Relaxed point defects in HfZr3C4 (Pm-3m)

Each is one defect in a periodic cell, named by the atoms that it adds and removes. Nearby atoms may have rearranged, and its site needn't be the most stable one. Unless it was free, the lattice is the bulk crystal's, which may come from another functional.

Sb in place of one Hf atom (C32Hf7SbZr24), relaxed in PBEsol:
64
Lattice="9.3075 0 0 0 9.3075 0 0 0 9.3075" pbc="T T T"
Sb 0.004 0.002 0.001
C 2.356 0.002 0.002
Hf 4.658 0.002 0.001
C 6.958 0.002 0.001
Zr 2.341 2.339 0.001
C 4.658 2.332 0.001
Zr 6.975 2.339 0.001
C 0.004 2.355 0.001
Hf 0.004 4.656 0.001
C 2.334 4.656 0.001
Hf 4.658 4.656 0.001
C 6.982 4.656 0.001
C 0.004 6.957 0.001
Zr 2.341 6.973 0.001
C 4.658 6.98 0.001
Zr 6.975 6.973 0.001
Zr 2.341 0.002 2.338
C 4.658 0.002 2.332
Zr 6.975 0.002 2.338
Zr 0.004 2.339 2.338
C 2.328 2.326 2.325
Zr 4.658 2.332 2.331
C 6.988 2.326 2.325
C 0.004 4.656 2.332
Zr 2.333 4.656 2.331
C 4.658 4.656 2.33
Zr 6.982 4.656 2.331
Zr 0.004 6.973 2.338
C 2.328 6.986 2.325
Zr 4.658 6.98 2.331
C 6.988 6.986 2.325
C 0.004 0.002 2.354
Hf 0.004 0.002 4.655
C 2.334 0.002 4.655
Hf 4.658 0.002 4.655
C 6.982 0.002 4.655
C 0.004 2.332 4.655
Zr 2.333 2.332 4.655
C 4.658 2.331 4.655
Zr 6.982 2.332 4.655
Hf 0.004 4.656 4.655
C 2.333 4.656 4.655
Hf 4.658 4.656 4.655
C 6.982 4.656 4.655
C 0.004 6.98 4.655
Zr 2.333 6.98 4.655
C 4.658 6.981 4.655
Zr 6.982 6.98 4.655
C 0.004 0.002 6.956
Zr 2.341 0.002 6.972
C 4.658 0.002 6.979
Zr 6.975 0.002 6.972
Zr 0.004 2.339 6.972
C 2.328 2.326 6.985
Zr 4.658 2.332 6.98
C 6.988 2.326 6.985
C 0.004 4.656 6.979
Zr 2.333 4.656 6.98
C 4.658 4.656 6.98
Zr 6.982 4.656 6.979
Zr 0.004 6.973 6.972
C 2.327 6.986 6.985
Zr 4.658 6.98 6.98
C 6.988 6.986 6.985

Sb in place of one Zr atom (C32Hf8SbZr23), relaxed in PBEsol:
64
Lattice="9.3075 0 0 0 9.3075 0 0 0 9.3075" pbc="T T T"
C 2.327 0.006 0.005
Hf 4.657 0.001 0
C 6.988 0.006 0.005
C 4.658 2.329 -0.001
C 2.328 4.653 0.005
Hf 4.658 4.658 0
C 6.988 4.653 0.005
C 0.004 6.983 0
Zr 2.333 6.983 -0.001
C 4.658 6.983 0
Zr 6.983 6.983 0
C 4.658 0 2.328
Sb 0.003 2.329 2.328
C 2.341 2.329 2.328
Zr 4.657 2.329 2.328
C 6.973 2.329 2.328
C 0.004 4.663 2.328
Zr 2.339 4.664 2.328
C 4.658 4.658 2.328
Zr 6.976 4.664 2.328
Zr 0.004 6.982 2.328
C 2.332 6.983 2.328
Zr 4.658 6.983 2.328
C 6.983 6.983 2.328
C 0.004 9.302 2.328
Zr 2.339 9.302 2.328
Zr 6.976 9.302 2.328
C 2.328 0.006 4.652
Hf 4.657 0.001 4.657
C 6.988 0.006 4.652
C 0.004 2.329 4.663
Zr 2.339 2.329 4.663
C 4.658 2.329 4.657
Zr 6.976 2.329 4.663
Hf 0.004 4.665 4.664
C 2.327 4.653 4.652
Hf 4.658 4.658 4.657
C 6.988 4.653 4.652
C 0.004 6.983 4.657
Zr 2.333 6.983 4.657
C 4.658 6.983 4.657
Zr 6.983 6.983 4.657
Hf 0.004 9.3 4.664
C 0.004 0.001 6.982
Zr 2.333 0 6.982
C 4.658 0 6.982
Zr 6.983 0 6.982
Zr 0.004 2.329 6.982
C 2.332 2.329 6.982
Zr 4.658 2.329 6.982
C 6.983 2.329 6.982
C 0.004 4.658 6.982
Zr 2.333 4.658 6.982
C 4.658 4.658 6.982
Zr 6.983 4.658 6.982
Zr 0.004 6.983 6.982
C 2.333 6.983 6.982
Zr 4.658 6.983 6.982
C 6.983 6.983 6.982
C 0.004 2.329 9.301
Zr 2.339 2.329 9.301
Zr 6.976 2.329 9.301
Hf 0.004 4.665 9.3
Hf 0.004 9.3 9.3

Sb in place of one C atom (C31Hf8SbZr24), relaxed in PBEsol:
64
Lattice="9.3075 0 0 0 9.3075 0 0 0 9.3075" pbc="T T T"
Sb 2.331 0.002 0.002
Hf 4.877 0.002 0.001
C 6.985 0.002 0.001
Hf 9.093 0.002 0.001
C 9.291 2.35 0.001
C 4.679 2.35 0.001
Zr 6.985 2.367 0.001
Zr 2.331 2.542 0.001
C 2.331 4.656 0.002
Hf 4.699 4.656 0.001
C 6.985 4.656 0.001
Hf 9.27 4.656 0.001
Zr 2.331 6.771 0.002
Zr 6.985 6.945 0.001
C 4.679 6.962 0.001
C 9.29 6.962 0.001
C 4.679 0.002 2.349
C 9.291 0.002 2.349
C 2.331 2.349 2.348
Zr 4.664 2.335 2.334
C 6.985 2.337 2.336
Zr 9.305 2.335 2.334
C 4.665 4.656 2.336
Zr 6.984 4.656 2.34
C 9.304 4.656 2.336
C 2.331 6.964 2.347
Zr 4.664 6.977 2.334
C 6.985 6.975 2.336
Zr 9.305 6.977 2.334
Zr 6.985 0.002 2.367
Zr 2.331 4.656 2.367
Zr 2.331 0.002 2.541
C 2.331 0.002 4.655
Hf 4.699 0.002 4.655
C 6.985 0.002 4.655
Hf 9.27 0.002 4.655
C 4.665 2.337 4.655
Zr 6.984 2.341 4.655
C 9.304 2.336 4.655
Zr 2.331 2.368 4.655
C 2.33 4.656 4.655
Hf 4.67 4.656 4.655
C 6.984 4.656 4.655
Hf 9.299 4.656 4.655
Zr 2.331 6.943 4.655
C 4.665 6.975 4.655
Zr 6.984 6.971 4.655
C 9.304 6.975 4.655
Zr 2.331 0.002 6.77
Zr 6.985 0.002 6.944
Zr 2.331 4.656 6.943
C 4.679 0.002 6.961
C 9.29 0.002 6.962
C 2.331 2.348 6.963
Zr 4.664 2.335 6.976
C 6.985 2.337 6.974
Zr 9.305 2.335 6.976
C 4.665 4.656 6.974
Zr 6.984 4.656 6.97
C 9.304 4.656 6.975
C 2.331 6.964 6.963
Zr 4.664 6.977 6.976
C 6.985 6.975 6.974
Zr 9.305 6.977 6.976
